Relaxed surfaces of NaTiScO4 (Pnma)

Miller indices refer to the conventional cell with roughly a = 9.3 Å, b = 3.0 Å, c = 10.9 Å. A slab's termination, or an adsorbate's site, needn't be the most stable one. Unless it was free, the lattice is the bulk crystal's, which may come from another functional.

A (001) slab (4 Na, 16 O, 4 Sc and 4 Ti atoms), relaxed in r2SCAN:
28
Lattice="3.033 0 0 0 9.2089 0 0 0 24.9224" pbc="T T F"
O 0.758 4.662 7.563
O 2.275 7.101 8.092
Na 0.758 2.393 8.219
Ti 2.275 5.269 8.493
Sc 0.758 8.405 8.601
O 2.275 0.631 8.65
O 2.275 3.548 9.634
O 0.758 5.642 9.949
O 0.758 8.574 10.555
Sc 2.275 0.75 10.857
Ti 0.758 3.983 10.927
O 0.758 2.087 11.408
Na 2.275 6.914 11.394
O 2.275 4.505 12.049
O 2.275 9.109 12.874
Na 2.275 2.309 13.528
O 0.758 6.691 13.514
Ti 0.758 8.588 13.996
Sc 2.275 5.354 14.065
O 0.758 3.97 14.368
O 0.758 1.038 14.973
O 2.275 8.153 15.289
Sc 0.758 3.801 16.322
O 2.275 5.235 16.272
Ti 2.275 0.664 16.429
Na 0.758 6.998 16.703
O 2.275 2.497 16.83
O 0.758 0.058 17.359
